Relaxed surfaces of V2P5O16 (P2/c)

Miller indices refer to the conventional cell with roughly a = 5.1 Å, b = 6.8 Å, c = 19.1 Å, beta = 90.9°. A slab's termination, or an adsorbate's site, needn't be the most stable one. Unless it was free, the lattice is the bulk crystal's, which may come from another functional.

A (111) slab (96 O, 30 P and 12 V atoms, net moment 18 μB), relaxed in r2SCAN with the first 62 atoms held:
138
Lattice="8.3963 0 0 3.0207 19.2504 0 0 0 28.7835" pbc="T T F"
O 8.617 9.296 11.576
O 2.004 11.379 12.001
O 2.014 6.168 12.097
P 7.484 10.086 12.142
O 3.589 15.055 12.158
O 5.193 3.433 12.431
O 7.916 11.599 12.413
P 9.322 12.342 12.358
O 9.002 15.549 12.389
P 3.787 2.69 12.485
O 7.127 18.734 12.454
P 5.625 4.946 12.701
O 2.699 8.864 12.746
O 4.144 19.228 12.686
O 2.709 3.653 12.843
O 4.492 5.736 13.267
O 6.856 9.559 13.401
O 9.483 13.111 13.623
P 3.776 15.415 13.609
O 3.981 1.695 13.712
V 2.579 5.432 13.731
P 4.052 0.103 13.811
O 6.757 4.692 13.753
O 4.509 16.709 13.865
O 7.148 14.537 14.068
O 7.621 7.017 14.176
P 2.283 8.609 14.19
O 4.681 14.221 14.201
O 9.149 4.979 14.262
V 9.043 14.939 14.285
O 2.487 15.297 14.413
O 10.623 18.142 14.37
O 9.336 9.21 14.521
V 4.067 18.5 14.499
P 7.806 5.579 14.593
O 2.468 7.172 14.608
O 8.428 19.218 14.582
O 5.962 18.902 14.715
O 8.601 16.73 14.918
O 3.332 9.497 15.031
P 6.037 14.085 14.973
V 7.51 8.757 15.052
O 6.108 12.493 15.071
O 0.606 1.077 15.16
P 9.333 18.024 15.174
O 3.233 4.63 15.383
O 5.597 8.453 15.516
O 7.38 10.535 15.941
O 7.39 5.324 16.037
P 4.464 9.242 16.082
O 8.966 14.211 16.098
P 6.302 11.499 16.298
O 5.982 14.705 16.329
P 0.767 1.846 16.425
O 2.173 2.59 16.371
O 4.896 10.755 16.353
O 4.107 17.89 16.394
P 2.605 4.103 16.641
O 9.52 18.385 16.626
O 8.075 8.021 16.687
O 8.085 2.81 16.783
O 1.472 4.892 17.207
O 6.334 3.055 7.127
O 9.292 6.56 7.524
O 6.84 15.832 8.02
O 7.553 0.42 8.445
P 6.73 3.679 8.366
O 8.14 4.415 8.37
P 8.651 5.914 8.647
O 5.682 10.016 8.676
O 5.733 4.757 8.942
O 7.461 6.612 9.329
P 6.696 16.158 9.423
P 7.066 1.065 9.647
O 6.904 2.666 9.616
O 1.305 5.561 9.84
V 5.69 6.291 9.897
O 7.163 17.53 9.933
P 5.313 9.595 10.013
O 5.265 15.915 10.036
O 10.117 15.388 10.115
O 5.743 0.571 10.273
O 3.761 5.936 10.286
O 2.146 7.892 10.26
O 5.437 8.044 10.281
O 7.594 15.1 10.346
O 5.099 19.245 10.377
O 3.907 10.006 10.521
V 3.513 16.003 10.523
V 3.987 0.02 10.604
P 2.368 6.419 10.625
O 8.146 0.971 10.876
O 3.136 17.767 10.868
P 8.978 14.938 11.018
V 2.204 9.566 11.125
O 6.311 10.27 11.122
O 9.103 13.342 11.133
O 3.633 1.915 11.229
P 3.836 19.098 11.216
O 6.303 5.533 11.488
O 3.786 8.655 17.295
O 6.456 12.274 17.554
P 9.274 14.342 17.567
O 0.986 0.847 17.65
O 3.777 3.918 17.661
V 7.885 4.623 17.659
P 4.132 18.501 17.766
O 10.339 13.217 17.907
O 9.973 15.672 17.915
P 7.721 7.77 18.158
V 6.102 14.169 18.18
O 6.182 4.183 18.262
V 9.597 17.436 18.26
O 8.01 14.194 18.406
O 5.515 18.339 18.437
O 4.652 6.145 18.503
O 7.943 6.297 18.523
O 6.328 8.252 18.497
O 4.346 13.618 18.511
O 7.844 17.524 18.748
O 2.993 18.052 18.668
P 4.776 4.594 18.771
V 4.399 7.898 18.887
O 8.784 8.628 18.943
O 5.947 15.909 18.851
P 3.023 13.124 19.136
O 3.184 11.523 19.168
P 6.414 17.281 19.361
O 2.627 7.577 19.454
O 4.355 9.432 19.842
O 4.407 4.172 20.108
P 1.438 8.275 20.137
O 2.536 13.769 20.338
O 1.949 9.774 20.414
P 3.359 10.51 20.418
O 6.27 17.607 20.764
O 9.193 7.628 21.26
O 3.755 11.133 21.657

A (001) slab (32 O, 10 P and 4 V atoms, net moment 6 μB), relaxed in r2SCAN:
46
Lattice="5.0357 0 0 0 6.7186 0 0 0 33.1421" pbc="T T F"
O 1.618 1.441 7.163
O 4.754 0.336 8.493
P 1.16 0.955 8.452
O 0.09 4.426 8.72
O 2.58 4.083 9.127
V 3.673 5.724 9.086
O 2.073 0.002 9.259
O 0.966 2.183 9.538
P 1.164 3.724 9.488
O 4.162 5.779 10.927
O 0.987 4.057 11.056
P 5.018 4.968 11.866
O 4.06 3.914 12.565
O 0.747 5.742 12.876
O 3.913 2.066 14.088
P 3.729 3.619 14.106
O 2.278 3.929 14.328
O 2.833 6.608 14.48
V 1.243 5.521 14.808
O 4.713 4.301 14.996
P 3.794 0.849 15.137
O 0.182 0.31 15.198
O 3.331 1.428 16.451
O 1.703 5.291 16.691
O 4.852 6.408 17.944
P 1.239 5.87 18.005
O 0.321 2.417 18.146
V 3.791 1.197 18.334
O 2.2 0.11 18.662
O 2.756 2.789 18.814
P 1.305 3.099 19.037
O 1.121 4.652 19.054
O 4.286 0.977 20.266
O 0.974 2.805 20.577
P 0.015 1.751 21.276
O 4.047 2.661 22.086
O 0.871 0.939 22.215
O 4.068 4.536 23.605
P 3.87 2.994 23.654
O 2.96 6.717 23.883
O 2.454 2.635 24.015
V 1.36 0.995 24.056
O 4.943 2.293 24.422
O 0.28 6.383 24.649
P 3.874 5.764 24.69
O 3.415 5.278 25.979

A (011) slab (64 O, 20 P and 8 V atoms, net moment 12 μB), relaxed in r2SCAN with the first 40 atoms held:
92
Lattice="5.0357 0 0 0.001 19.9868 0 0 0 28.8401" pbc="T T F"
O 4.715 7.432 11.607
P 1.311 3.248 11.839
V 1.241 17.707 11.801
O 2.209 13.627 11.853
O 4.859 14.433 12.001
O 1.01 1.696 12.06
O 0.765 9.909 12.225
O 4.025 0.348 12.541
P 1.246 14.567 12.532
O 1.702 16.001 12.629
V 1.24 8.03 12.69
O 4.715 17.929 13.018
O 1.701 6.186 13.128
O 2.275 18.655 13.154
O 1.125 3.744 13.313
P 3.725 18.994 13.353
O 2.827 8.711 13.608
O 1.125 13.994 14.033
P 1.245 5.137 14.112
O 0.177 8.18 14.232
O 4.858 5.37 14.608
P 3.791 8.414 14.728
O 3.912 19.543 14.807
O 2.208 4.84 15.232
O 3.911 9.807 15.528
P 1.312 14.544 15.487
O 3.335 7.365 15.712
O 2.761 14.883 15.687
O 0.321 15.609 15.822
V 3.796 5.52 16.15
O 3.335 17.536 16.211
O 1.011 13.203 16.3
P 3.791 18.971 16.308
O 4.271 3.642 16.615
O 4.025 11.855 16.781
O 0.178 19.105 16.84
P 3.724 10.302 17.001
V 3.796 15.831 17.039
O 2.828 19.91 16.987
O 0.321 6.119 17.233
O 2.821 6.115 7.227
O 1.115 11.952 7.606
P 3.372 5.768 8.518
O 4.589 4.758 8.611
P 1.247 12.255 9.015
O 3.882 7.169 9.264
O 2.693 12.685 9.459
O 2.532 4.998 9.592
O 0.287 13.297 9.631
V 3.839 3.612 9.893
O 3.289 15.225 9.885
O 1.057 10.921 9.952
O 4.304 1.534 10.262
O 4.141 9.453 10.284
P 3.823 16.529 10.306
O 0.252 16.766 10.327
P 3.73 7.93 10.608
O 2.921 17.66 10.602
V 3.788 13.37 10.684
O 0.7 19.474 10.92
O 0.34 3.929 10.95
O 2.286 7.93 11.051
P 0.036 10.503 11.056
P 5 0.728 11.322
O 2.761 3.336 11.485
O 4.21 11.682 11.469
O 0.826 1.869 17.371
O 2.275 10.215 17.355
P 0.035 12.823 17.518
P 5 3.048 17.784
O 2.749 5.621 17.79
O 4.696 9.621 17.89
O 4.336 14.064 17.92
V 1.248 0.181 18.157
P 1.306 5.62 18.232
O 2.116 15.877 18.238
O 4.785 16.771 18.513
P 1.214 17.009 18.534
O 0.895 4.098 18.556
O 0.732 12.017 18.578
O 3.979 2.63 18.888
V 1.197 9.939 18.947
O 1.747 18.313 18.955
O 4.748 0.254 19.209
O 2.504 8.553 19.248
O 2.343 0.866 19.381
O 1.154 6.382 19.576
P 3.789 1.296 19.825
O 0.447 8.793 20.229
P 1.663 7.783 20.322
O 3.92 1.599 21.234
O 2.215 7.436 21.613

A (100) slab (96 O, 30 P and 12 V atoms, net moment 18 μB), relaxed in r2SCAN with the first 58 atoms held:
138
Lattice="6.7186 0 0 0 18.8238 0 0 0 30.1535" pbc="T T F"
O 5.304 0.121 11.742
O 1.415 9.532 11.742
O 0.115 2.095 12.25
O 6.604 11.507 12.25
O 2.801 7.209 12.316
O 3.918 16.621 12.316
O 2.801 2.202 12.802
O 3.918 11.614 12.802
O 0.115 7.316 12.868
O 6.604 16.728 12.868
O 5.304 9.291 13.376
O 1.415 18.702 13.376
V 1.208 1.763 13.837
P 3.102 6.957 13.765
P 5.878 7.972 13.832
V 5.511 11.175 13.837
P 3.616 16.369 13.765
P 0.841 17.384 13.832
O 4.656 6.928 13.952
O 2.062 16.34 13.952
O 2.788 5.421 14.066
O 3.931 14.833 14.066
O 1.014 3.689 14.312
O 5.704 13.101 14.312
O 2.428 7.848 14.756
O 4.29 17.259 14.756
O 6.423 1.386 14.899
O 0.295 10.798 14.899
P 1.788 4.705 15.077
P 4.931 14.117 15.077
O 6.423 8.025 15.254
O 0.295 17.437 15.254
O 2.428 1.563 15.398
O 4.29 10.975 15.398
O 1.014 5.722 15.841
O 5.704 15.134 15.841
O 2.788 3.99 16.087
O 3.931 13.402 16.087
O 4.656 2.482 16.201
O 2.062 11.894 16.201
P 5.878 1.439 16.322
V 1.208 7.648 16.317
P 0.841 10.851 16.322
V 5.511 17.06 16.317
P 3.102 2.454 16.388
P 3.616 11.866 16.388
O 5.304 0.12 16.778
O 1.415 9.532 16.778
O 0.115 2.095 17.285
O 6.604 11.507 17.285
O 2.801 7.209 17.351
O 3.918 16.621 17.351
O 2.801 2.201 17.838
O 3.918 11.613 17.838
O 0.115 7.315 17.904
O 6.604 16.727 17.904
O 5.304 9.29 18.411
O 1.415 18.702 18.411
O 2.982 7.424 7.28
O 3.737 16.836 7.28
O 0.029 7.164 7.94
O 6.689 16.576 7.94
O 5.408 9.322 8.403
O 1.311 18.734 8.403
P 3.081 7.077 8.679
P 3.637 16.489 8.679
P 5.862 7.904 8.828
P 0.856 17.315 8.828
V 1.143 1.663 9.049
O 2.789 5.484 8.977
V 5.576 11.075 9.049
O 3.929 14.896 8.977
O 1.173 3.628 9.156
O 5.546 13.039 9.156
O 4.565 7.082 9.254
O 2.154 16.494 9.254
O 2.3 7.854 9.745
O 4.419 17.266 9.745
O 6.257 1.447 9.856
P 1.824 4.741 9.942
O 0.461 10.859 9.856
P 4.895 14.153 9.942
O 2.576 1.597 10.33
O 6.455 8.073 10.302
O 4.143 11.008 10.33
O 0.264 17.485 10.302
O 0.97 5.693 10.722
O 5.748 15.104 10.722
O 2.772 4.031 11.043
O 3.947 13.443 11.043
V 1.174 7.631 11.224
V 5.545 17.043 11.224
P 5.826 1.461 11.337
O 4.677 2.572 11.278
P 0.893 10.873 11.337
O 2.042 11.984 11.278
P 3.123 2.526 11.378
P 3.596 11.938 11.378
P 3.123 6.885 18.775
P 5.826 7.95 18.817
P 3.596 16.297 18.775
P 0.893 17.362 18.817
V 1.174 1.779 18.93
O 4.677 6.839 18.876
V 5.545 11.191 18.93
O 2.042 16.251 18.876
O 2.772 5.38 19.111
O 3.947 14.792 19.111
O 0.97 3.718 19.431
O 5.748 13.13 19.431
O 2.576 7.814 19.823
O 4.143 17.226 19.823
O 6.455 1.337 19.852
O 0.264 10.749 19.852
P 1.824 4.67 20.212
P 4.895 14.082 20.212
O 6.257 7.964 20.298
O 0.461 17.376 20.298
O 2.3 1.557 20.409
O 4.419 10.969 20.409
O 4.565 2.329 20.9
O 2.154 11.74 20.9
O 1.173 5.783 20.998
O 5.546 15.195 20.998
V 1.143 7.747 21.104
V 5.576 17.159 21.104
O 2.789 3.927 21.176
O 3.929 13.338 21.176
P 5.862 1.507 21.326
P 0.856 10.919 21.326
P 3.081 2.334 21.475
P 3.637 11.746 21.475
O 5.408 0.089 21.751
O 1.311 9.501 21.751
O 0.029 2.247 22.213
O 6.689 11.659 22.213
O 2.982 1.987 22.874
O 3.737 11.399 22.874

A (102) slab (96 O, 30 P and 12 V atoms, net moment 18 μB), relaxed in r2SCAN with the first 46 atoms held:
138
Lattice="6.7186 0 0 0 21.3491 0 0 0 27.3573" pbc="T T F"
V 1.208 3.783 11.72
V 5.511 14.457 11.72
O 0.295 7.229 11.956
O 6.423 17.904 11.956
O 2.801 2.908 12.425
O 3.918 13.583 12.425
O 4.29 7.15 12.479
O 5.704 9.537 12.525
O 2.428 17.825 12.479
O 1.014 20.211 12.525
O 0.115 2.741 12.963
O 1.415 5.227 13.016
O 6.604 13.416 12.963
O 5.304 15.902 13.016
O 2.788 0.505 13.125
O 3.931 11.18 13.125
P 0.841 6.605 13.236
P 5.878 17.279 13.236
P 3.102 2.002 13.585
O 2.062 7.582 13.622
P 3.616 12.677 13.585
O 4.656 18.256 13.622
O 4.656 1.889 13.736
P 4.931 10.072 13.679
O 2.062 12.563 13.736
P 1.788 20.747 13.679
P 3.616 7.468 13.773
P 3.102 18.143 13.773
P 5.878 2.865 14.122
P 0.841 13.54 14.122
O 3.931 8.965 14.232
O 2.788 19.639 14.232
O 5.304 4.243 14.342
O 1.415 14.918 14.342
O 6.604 6.729 14.395
O 0.115 17.404 14.395
O 5.704 10.608 14.833
O 1.014 21.283 14.833
O 2.428 2.32 14.878
O 3.918 6.562 14.932
O 4.29 12.994 14.878
O 2.801 17.237 14.932
O 6.423 2.241 15.401
O 0.295 12.916 15.401
V 5.511 5.687 15.637
V 1.208 16.362 15.637
O 0.821 8.289 7.716
O 5.898 18.964 7.716
O 4.234 9.329 7.943
O 2.484 20.003 7.943
O 2.826 5.283 7.954
V 1.345 6.474 8.03
O 3.893 15.958 7.954
V 5.373 17.149 8.03
O 0.699 1.396 8.128
O 6.02 12.071 8.128
O 6.697 5.297 8.467
O 0.021 15.971 8.467
O 2.722 2.883 8.633
O 3.997 13.558 8.633
P 3.088 4.325 9.11
P 3.631 15 9.11
P 1.631 1.784 9.165
P 1.126 8.696 9.183
P 3.731 9.825 9.21
P 5.088 12.459 9.165
P 5.592 19.37 9.183
P 2.987 20.499 9.21
O 4.649 4.229 9.276
O 2.118 9.923 9.276
O 2.07 14.904 9.276
O 4.601 20.597 9.276
O 2.666 0.65 9.63
O 4.053 11.324 9.63
P 5.786 5.26 9.713
O 1.832 7.407 9.654
P 0.933 15.935 9.713
O 4.886 18.082 9.654
O 5.189 6.62 9.964
O 6.649 9.089 10.012
O 1.53 17.294 9.964
O 0.07 19.764 10.012
O 2.409 4.685 10.391
O 4.31 15.36 10.391
O 1.094 2.362 10.474
O 4.069 9.018 10.494
O 5.624 13.037 10.474
O 2.65 19.693 10.494
O 6.4 4.64 10.938
O 0.319 15.315 10.938
V 5.479 8.093 11.206
V 1.239 18.767 11.206
V 1.239 1.377 16.151
V 5.479 12.052 16.151
O 0.319 4.83 16.419
O 6.4 15.505 16.419
O 2.65 0.452 16.863
O 5.624 7.108 16.883
O 4.069 11.126 16.863
O 1.094 17.783 16.883
O 4.31 4.785 16.966
O 2.409 15.46 16.966
O 0.07 0.381 17.345
O 6.649 11.055 17.345
O 1.53 2.851 17.394
O 5.189 13.525 17.394
P 0.933 4.21 17.644
P 5.786 14.884 17.644
O 4.886 2.063 17.704
O 4.053 8.82 17.728
O 1.832 12.737 17.704
O 2.666 19.495 17.728
O 2.07 5.241 18.082
O 2.118 10.222 18.081
P 3.731 10.32 18.148
O 4.649 15.915 18.082
O 4.601 20.897 18.081
P 2.987 20.995 18.148
P 5.592 0.774 18.174
P 3.631 5.145 18.247
P 5.088 7.686 18.192
P 1.126 11.449 18.174
P 3.088 15.819 18.247
P 1.631 18.36 18.192
O 3.997 6.587 18.725
O 2.722 17.262 18.725
O 0.021 4.174 18.89
O 6.697 14.848 18.89
O 6.02 8.074 19.229
O 0.699 18.749 19.229
V 5.373 2.996 19.328
V 1.345 13.67 19.328
O 2.484 0.142 19.414
O 3.893 4.187 19.404
O 4.234 10.816 19.414
O 2.826 14.861 19.404
O 5.898 1.181 19.642
O 0.821 11.856 19.642

A (10-2) slab (96 O, 30 P and 12 V atoms, net moment 18 μB), relaxed in r2SCAN with the first 50 atoms held:
138
Lattice="6.7186 0 0 0 21.3482 0 0 0 27.7805" pbc="T T F"
V 1.208 9.704 11.62
V 5.511 20.378 11.62
O 1.014 5.268 11.72
O 5.704 15.942 11.72
P 1.788 6.525 11.915
P 4.931 17.199 11.915
O 1.014 7.782 12.109
O 5.704 18.456 12.109
V 1.208 3.346 12.209
V 5.511 14.02 12.209
O 1.415 1.466 12.692
O 2.801 9.805 12.739
O 5.304 12.141 12.692
O 3.918 20.48 12.739
O 2.788 6.371 13.143
O 3.931 17.045 13.143
O 0.115 10.16 13.176
O 6.604 20.834 13.176
O 6.423 3.514 13.325
O 0.295 14.188 13.325
P 0.841 0.519 13.716
O 2.428 3.906 13.68
P 5.878 11.193 13.716
O 4.29 14.58 13.68
O 4.656 5.095 13.955
O 2.062 15.769 13.955
P 3.102 5.158 14.133
P 3.102 10.267 14.136
P 3.616 15.832 14.133
P 3.616 20.941 14.136
O 4.656 10.33 14.315
O 2.062 21.004 14.315
O 4.29 0.845 14.59
P 5.878 4.232 14.554
O 2.428 11.519 14.59
P 0.841 14.906 14.554
O 0.295 1.237 14.945
O 6.423 11.911 14.945
O 0.115 5.265 15.094
O 2.788 9.054 15.126
O 6.604 15.939 15.094
O 3.931 19.729 15.126
O 2.801 5.62 15.531
O 3.918 16.294 15.531
O 5.304 3.284 15.578
O 1.415 13.959 15.578
V 5.511 1.405 16.06
V 1.208 12.079 16.06
O 1.014 7.643 16.16
O 5.704 18.317 16.16
O 0.17 3.496 6.946
O 6.548 14.17 6.946
O 1.525 1.207 7.127
O 5.194 11.882 7.127
P 0.925 2.497 7.652
P 5.793 13.171 7.652
O 5.602 8.931 8.165
O 1.116 19.606 8.165
O 3.004 7.597 8.296
O 3.714 18.271 8.296
V 1.175 0.002 8.638
O 2.066 3.132 8.621
V 5.544 10.676 8.638
O 4.653 13.806 8.621
O 6.618 1.584 8.793
O 0.101 12.258 8.793
O 4.437 2.594 9.326
O 2.281 13.268 9.326
O 0.144 7.099 9.512
P 5.98 8.247 9.539
O 6.575 17.773 9.512
P 0.739 18.922 9.539
O 2.545 0.914 9.703
P 2.912 2.377 9.733
P 3.094 7.865 9.715
O 4.174 11.589 9.703
P 3.807 13.051 9.733
P 3.624 18.539 9.715
P 5.75 2.058 10.08
P 0.968 12.732 10.08
O 4.591 8.015 10.271
O 2.359 9.104 10.268
O 6.439 9.581 10.283
O 2.128 18.689 10.271
O 4.359 19.778 10.268
O 0.28 20.255 10.283
O 6.553 3.134 10.705
O 2.73 6.633 10.672
O 0.166 13.808 10.705
O 3.988 17.307 10.672
O 5.358 0.898 10.925
O 1.361 11.572 10.925
O 2.734 3.102 11.029
O 3.985 13.776 11.029
P 1.747 8.927 16.346
P 4.972 19.601 16.346
O 0.933 10.17 16.431
O 5.786 20.845 16.431
V 1.191 5.742 16.642
V 5.528 16.417 16.642
O 1.402 3.893 17.058
O 5.317 14.567 17.058
O 4.097 1.508 17.332
O 2.622 12.183 17.332
O 0.051 1.829 17.562
O 2.62 8.833 17.642
O 6.667 12.503 17.562
O 4.099 19.507 17.642
O 4.022 3.994 17.919
O 6.273 5.717 17.859
O 2.697 14.668 17.919
O 0.445 16.391 17.859
O 2.209 6.367 18.036
O 4.465 7.372 18.024
O 4.509 17.041 18.036
O 2.254 18.047 18.024
P 0.948 2.894 18.107
P 5.771 13.569 18.107
P 3.773 2.532 18.4
P 2.946 13.206 18.4
P 2.988 7.589 18.599
P 3.731 18.263 18.599
O 2.26 2.252 18.735
O 4.459 12.926 18.735
P 5.778 6.905 18.796
P 0.941 17.579 18.796
O 6.707 7.98 19.08
O 0.011 18.654 19.08
V 5.399 4.328 19.153
V 1.319 15.003 19.153
O 0.349 3.59 19.345
O 6.369 14.265 19.345
O 4.6 2.563 19.676
O 2.119 13.237 19.676
O 5.253 5.959 19.959
O 2.924 7.871 20.013
O 1.466 16.633 19.959
O 3.795 18.545 20.013

A (012) slab (128 O, 40 P and 16 V atoms, net moment 24 μB), relaxed in r2SCAN with the first 72 atoms held:
184
Lattice="10.0714 0 0 0.001 23.1278 0 0 0 25.4966" pbc="T T F"
O 4.858 10.41 10.73
O 9.894 10.41 10.73
O 4.025 17.242 11.046
O 9.061 17.242 11.046
O 4.714 2.83 11.233
O 9.75 2.83 11.233
O 2.274 3.566 11.165
O 7.31 3.566 11.165
O 3.335 12.631 11.246
O 8.37 12.631 11.246
O 4.859 22.318 11.211
O 9.894 22.318 11.211
P 3.724 3.947 11.264
P 8.76 3.947 11.264
O 2.209 21.502 11.29
O 7.245 21.502 11.29
O 1.701 0.87 11.387
O 6.736 0.87 11.387
P 0 18.405 11.444
P 5.036 18.405 11.444
O 2.208 10.071 11.476
O 7.244 10.071 11.476
O 4.271 19.683 11.483
O 9.307 19.683 11.483
P 3.724 15.809 11.683
P 8.76 15.809 11.683
P 1.246 22.592 11.686
P 6.281 22.592 11.686
O 2.275 15.779 12.075
O 7.31 15.779 12.075
V 3.796 10.977 12.173
V 8.831 10.977 12.173
O 3.911 4.873 12.512
O 8.946 4.873 12.512
O 4.715 15.476 12.748
O 9.75 15.476 12.748
O 0.765 18.027 12.665
O 5.801 18.027 12.665
O 4.271 9.297 13.134
O 9.306 9.297 13.134
O 0.321 11.849 13.05
O 5.357 11.849 13.05
O 1.125 22.452 13.286
O 6.161 22.452 13.286
V 1.24 16.348 13.626
V 6.276 16.348 13.626
O 2.761 11.545 13.724
O 7.797 11.545 13.724
P 3.79 4.733 14.113
P 8.826 4.733 14.113
P 1.311 11.515 14.116
P 6.347 11.515 14.116
O 0.764 7.642 14.315
O 5.8 7.642 14.315
O 2.827 17.253 14.323
O 7.863 17.253 14.323
O 3.334 3.327 14.412
O 8.37 3.327 14.412
P 0 8.919 14.354
P 5.035 8.919 14.354
P 1.311 0.25 14.534
P 6.347 0.25 14.534
O 2.827 5.823 14.509
O 7.862 5.823 14.509
O 2.76 0.631 14.633
O 7.796 0.631 14.633
O 0.321 1.366 14.565
O 5.356 1.366 14.565
O 0.177 5.007 14.587
O 5.213 5.007 14.587
O 1.701 14.694 14.552
O 6.737 14.694 14.552
O 5.771 12.473 7.097
O 6.232 7.904 7.535
O 4.339 5.14 7.557
O 9.368 5.126 7.554
O 1.16 7.912 7.567
O 1.123 18.694 7.699
O 6.158 18.697 7.699
V 6.473 12.289 8.479
V 1.574 12.236 8.744
P 5.026 5.01 8.819
P 10.06 4.995 8.813
P 1.721 7.443 8.837
P 6.756 7.462 8.834
O 3.161 13.183 8.792
O 8.041 13.272 8.787
O 3.278 22.532 8.943
O 8.311 22.531 8.943
P 3.819 0.772 9.039
P 8.854 0.77 9.04
O 0.246 0.98 9.039
O 5.281 0.988 9.033
O 2.91 1.934 9.048
O 7.948 1.934 9.046
O 0.775 3.625 8.97
O 5.822 3.646 8.974
P 1.228 19.418 8.951
P 6.263 19.418 8.951
O 1.672 10.483 9.058
O 6.673 10.582 9.063
O 3.154 7.434 9.173
O 8.197 7.434 9.151
O 0.274 20.606 9.196
O 5.309 20.607 9.198
O 1.065 6.014 9.299
O 6.086 6.046 9.311
O 2.679 19.939 9.271
O 7.715 19.939 9.271
O 0.256 13.118 9.624
O 5.428 13.079 9.822
V 1.24 2.376 10.14
V 6.275 2.381 10.136
O 4.033 4.942 10.101
O 9.07 4.94 10.099
O 0.988 8.31 10.103
O 6.048 8.358 10.058
P 3.966 13.37 10.095
P 8.879 13.391 10.054
O 0.99 18.419 10.226
O 6.027 18.42 10.228
V 3.777 20.999 10.202
V 8.813 21 10.201
P 1.187 9.797 10.403
P 6.236 9.854 10.372
O 3.903 14.928 10.383
O 8.923 14.938 10.382
O 1.031 10.079 14.733
O 6.069 10.083 14.738
O 0.197 17.056 15.118
O 5.199 16.779 15.153
O 1.169 12.382 15.423
O 6.148 12.403 15.403
P 3.844 17.434 15.425
P 8.867 17.522 15.413
V 1.262 6.319 15.589
V 6.292 6.319 15.592
O 4.056 8.919 15.58
O 9.09 8.915 15.579
P 5.833 13.937 15.596
O 4.352 14.119 15.641
O 4.224 18.984 15.648
V 3.783 1.819 15.694
V 8.814 1.844 15.657
P 1.038 13.945 15.68
O 8.906 19.053 15.724
O 0.906 22.314 15.651
O 6.037 22.364 15.67
O 9.6 14.137 15.787
O 6.599 19.848 16.152
V 8.074 15.04 16.3
O 8.663 21.353 16.282
O 2.359 7.387 16.524
O 7.396 7.381 16.522
O 4.764 6.723 16.602
O 9.803 6.719 16.601
O 8.387 16.785 16.709
O 2.102 2.242 16.815
O 7.151 2.254 16.778
O 4.777 3.171 16.831
O 9.812 3.209 16.782
P 1.207 3.411 16.777
P 6.238 3.411 16.786
O 1.752 4.781 16.845
P 3.807 7.908 16.848
P 8.845 7.903 16.847
O 3.303 16.885 16.758
P 5.151 19.579 16.845
P 8.092 19.964 16.783
O 4.194 0.385 16.924
O 9.28 0.531 16.911
O 6.768 4.785 16.857
O 4.499 21.013 16.933
P 9.907 22.263 16.882
O 1.722 14.189 17.02
O 6.485 14.269 16.958
V 3.421 15.054 17.132
P 5.262 22.444 17.091
O 5.189 18.74 18.02
O 3.91 8.63 18.101
O 8.943 8.623 18.102
O 0.446 21.684 18.056
O 8.214 19.577 18.164
O 6.188 22.457 18.206

A (010) slab (64 O, 20 P and 8 V atoms, net moment 12 μB), relaxed in r2SCAN with the first 54 atoms held:
92
Lattice="5.0357 0 0 0.001 18.8238 0 0 0 30.5915" pbc="T T F"
O 0.178 10.798 11.641
O 4.859 17.437 11.641
O 2.827 2.096 11.822
O 2.209 7.316 11.822
O 2.828 11.508 12.051
O 2.209 16.728 12.051
O 0.177 1.386 12.232
O 4.859 8.025 12.232
P 3.791 1.439 12.778
P 1.246 7.972 12.778
O 0.765 13.101 12.951
O 4.272 15.135 12.951
V 1.241 11.176 13.144
V 3.796 17.06 13.144
O 3.335 0.121 13.351
O 1.702 9.291 13.351
P 0.001 14.118 13.724
O 3.911 2.483 13.999
O 1.125 6.929 13.999
O 4.715 10.976 14.365
O 0.322 17.26 14.365
O 2.275 11.614 14.737
O 4.026 13.402 14.724
O 1.011 14.833 14.724
O 2.762 16.622 14.737
P 3.725 11.866 15.039
P 1.312 16.37 15.039
P 3.724 2.454 15.553
P 1.312 6.958 15.553
O 2.275 2.202 15.854
O 4.025 3.99 15.867
O 1.011 5.421 15.867
O 2.761 7.21 15.854
O 4.715 1.564 16.227
O 0.321 7.848 16.227
O 3.912 11.895 16.593
O 1.126 16.341 16.593
P 0 4.706 16.867
O 3.335 9.533 17.24
O 1.702 18.703 17.24
V 1.24 1.764 17.447
V 3.796 7.648 17.447
O 0.765 3.689 17.641
O 4.271 5.723 17.641
P 3.791 10.851 17.814
P 1.246 17.384 17.814
O 0.178 10.798 18.36
O 4.859 17.437 18.36
O 2.827 2.096 18.541
O 2.209 7.316 18.541
O 2.828 11.508 18.77
O 2.209 16.728 18.77
O 0.177 1.386 18.95
O 4.859 8.025 18.95
O 3.903 2.186 7.26
O 1.133 7.226 7.26
P 3.793 2.398 8.687
P 1.243 7.014 8.687
O 4.037 3.97 9.099
O 0.999 5.442 9.099
O 2.344 2.193 9.265
O 2.692 7.219 9.265
O 4.747 1.618 9.619
O 0.289 7.793 9.619
P 0 4.706 10.04
O 3.302 9.509 10.511
O 1.735 18.727 10.511
V 1.245 1.919 10.644
V 3.791 7.493 10.644
O 0.777 3.735 10.903
O 4.26 5.677 10.903
P 3.766 10.548 11.438
P 1.271 17.687 11.438
P 3.766 1.137 19.153
P 1.27 8.275 19.153
O 0.777 13.146 19.688
O 4.26 15.089 19.688
V 1.246 11.331 19.948
V 3.791 16.904 19.948
O 3.302 0.097 20.08
O 1.734 9.315 20.08
P 0.001 14.118 20.552
O 4.748 11.03 20.973
O 0.289 17.205 20.973
O 2.345 11.605 21.326
O 2.692 16.631 21.326
O 4.038 13.382 21.493
O 0.999 14.854 21.493
P 3.793 11.81 21.905
P 1.244 16.426 21.905
O 3.904 11.598 23.331
O 1.133 16.638 23.331
